Relaxed crystal structures

Cs2(N3)Cl (P4/mbm), relaxed in r2SCAN+rVV10:
{"group": "P4/mbm", "cell": {"a": 6.12, "c": 8.074}, "sites": [["Cs", "4e", 0, 0, 0.2379], ["N", "2c", 0, 0.5, 0.5], ["N", "4h", 0.136, 0.636, 0.5], ["Cl", "2d", 0, 0.5, 0]]}

K4Sr(CN2)3 (Im-3m), relaxed in r2SCAN+rVV10:
{"group": "Im-3m", "cell": {"a": 7.739}, "sites": [["K", "8c", 0.25, 0.25, 0.25], ["Sr", "2a", 0, 0, 0], ["C", "6b", 0, 0.5, 0.5], ["N", "12e", 0.3403, 0, 0]]}
